Relaxed point defects in PBSe2S2 (P-4)

Each is one defect in a periodic cell, named by the atoms that it adds and removes. Nearby atoms may have rearranged, and its site needn't be the most stable one. Unless it was free, the lattice is the bulk crystal's, which may come from another functional.

Be in place of one B atom (B7BeP8S16Se16, charge -1), loosely relaxed in r2SCAN+rVV10:
48
Lattice="-10.8598 0 0 0 -10.8598 0 -5.4299 -5.4299 8.3569" pbc="T T T"
Se -9.559 -9.547 1.137
Se -6.652 -6.865 1.147
Se -1.329 -6.776 1.118
Se -4.22 -9.438 1.161
Se -9.667 -4.021 1.179
Se -4.218 -4.018 1.169
Se -6.654 -1.426 1.163
Se -1.197 -1.426 1.17
Be -10.874 -8.151 2.23
B -5.434 -8.144 2.231
B -10.864 -2.721 2.243
B -5.435 -2.717 2.224
S -9.591 -12.483 3.187
S -4.163 -12.479 3.163
S -12.252 -9.333 3.224
S -6.695 -9.225 3.178
S -4.163 -7.065 3.175
S -9.471 -6.959 3.216
S -12.126 -3.819 3.193
S -6.698 -3.815 3.167
P -8.137 -13.57 4.187
P -2.75 -8.216 4.191
P -8.114 -8.068 4.187
P -2.726 -2.72 4.181
S -9.226 -9.559 5.146
S -12.484 -6.737 5.148
S -12.521 -12.127 5.203
S -7.041 -12.114 5.177
S -9.195 -4.17 5.209
S -3.809 -4.187 5.175
S -3.887 -9.593 5.265
S -6.972 -6.707 5.271
B -8.143 -10.82 6.098
B -13.56 -5.472 6.1
B -13.626 -10.863 6.151
B -8.079 -5.424 6.157
Se -12.27 -15.076 7.131
Se -9.442 -12.06 7.13
Se -6.851 -9.577 7.117
Se -14.844 -6.708 7.122
Se -6.811 -15.046 7.216
Se -14.889 -12.09 7.219
Se -12.309 -9.615 7.175
Se -9.395 -6.66 7.189
P -10.874 -10.859 8.323
P -16.215 -5.45 8.346
P -10.857 -5.432 8.327
P -5.513 -10.851 8.35

Be in place of one B atom (B7BeP8S16Se16, charge +1), loosely relaxed in r2SCAN+rVV10:
48
Lattice="-10.8598 0 0 0 -10.8598 0 -5.4299 -5.4299 8.3569" pbc="T T T"
Se -9.547 -9.536 1.08
Se -6.655 -6.944 1.097
Se -1.302 -6.889 1.066
Se -1.244 -1.455 1.128
Se -6.667 -1.437 1.136
Se -4.207 -9.454 1.162
Se -9.688 -4.037 1.189
Se -4.222 -4.028 1.169
B -5.426 -8.16 2.246
B -10.897 -2.711 2.239
B -5.454 -2.718 2.219
Be -10.871 -8.138 2.324
S -4.183 -12.47 3.141
S -4.143 -7.056 3.142
S -9.389 -6.963 3.14
S -6.714 -3.828 3.142
S -9.613 -12.473 3.155
S -6.669 -9.26 3.186
S -12.138 -3.819 3.19
S -12.228 -9.357 3.276
P -2.753 -8.208 4.199
P -8.086 -8.102 4.191
P -8.174 -2.72 4.159
P -2.774 -2.727 4.176
S -9.239 -9.559 5.138
S -12.555 -12.152 5.216
S -7.07 -12.138 5.174
S -12.486 -6.737 5.168
S -9.242 -4.195 5.158
S -3.85 -4.204 5.162
S -3.915 -9.583 5.255
S -6.968 -6.702 5.267
B -8.174 -10.826 6.095
B -13.577 -5.435 6.102
B -8.114 -5.417 6.122
B -13.662 -10.848 6.153
Se -12.265 -15.038 7.111
Se -9.457 -12.078 7.116
Se -6.862 -9.585 7.113
Se -6.837 -15.029 7.164
Se -14.9 -12.104 7.207
Se -12.323 -9.623 7.171
Se -14.804 -6.692 7.163
Se -9.407 -6.661 7.16
P -10.879 -10.863 8.328
P -5.51 -10.85 8.347
P -10.863 -5.427 8.319
P -5.424 -5.433 8.326

Be in place of one B atom (B7BeP8S16Se16, atomic moments summing to 0.7 μB), loosely relaxed in r2SCAN+rVV10:
48
Lattice="-10.8598 0 0 0 -10.8598 0 -5.4299 -5.4299 8.3569" pbc="T T T"
Se -9.537 -9.524 1.117
Se -6.656 -6.886 1.136
Se -1.299 -6.836 1.089
Se -6.663 -1.439 1.15
Se -4.219 -9.446 1.159
Se -9.676 -4.029 1.2
Se -4.222 -4.019 1.166
Se -1.204 -1.428 1.166
B -5.431 -8.146 2.233
B -5.442 -2.715 2.224
Be -10.859 -8.154 2.286
B -10.871 -2.71 2.256
S -9.594 -12.469 3.184
S -4.163 -12.478 3.153
S -12.241 -9.356 3.242
S -6.684 -9.228 3.188
S -4.148 -7.063 3.156
S -9.443 -6.948 3.204
S -12.122 -3.819 3.201
S -6.701 -3.814 3.166
P -8.141 -13.562 4.187
P -2.749 -8.219 4.188
P -8.101 -8.069 4.197
P -2.748 -2.727 4.186
S -12.525 -12.152 5.221
S -7.043 -12.107 5.181
S -9.223 -9.549 5.156
S -12.486 -6.744 5.156
S -9.209 -4.162 5.204
S -3.827 -4.199 5.171
S -3.894 -9.596 5.255
S -6.965 -6.689 5.269
B -13.636 -10.862 6.145
B -8.148 -10.814 6.108
B -13.568 -5.466 6.101
B -8.088 -5.407 6.151
Se -12.272 -15.071 7.123
Se -9.441 -12.066 7.129
Se -6.855 -9.558 7.13
Se -14.841 -6.708 7.134
Se -6.81 -15.024 7.203
Se -14.892 -12.103 7.208
Se -12.309 -9.626 7.164
Se -9.389 -6.649 7.184
P -10.874 -10.864 8.33
P -5.494 -10.832 8.334
P -16.232 -5.435 8.345
P -10.863 -5.438 8.33
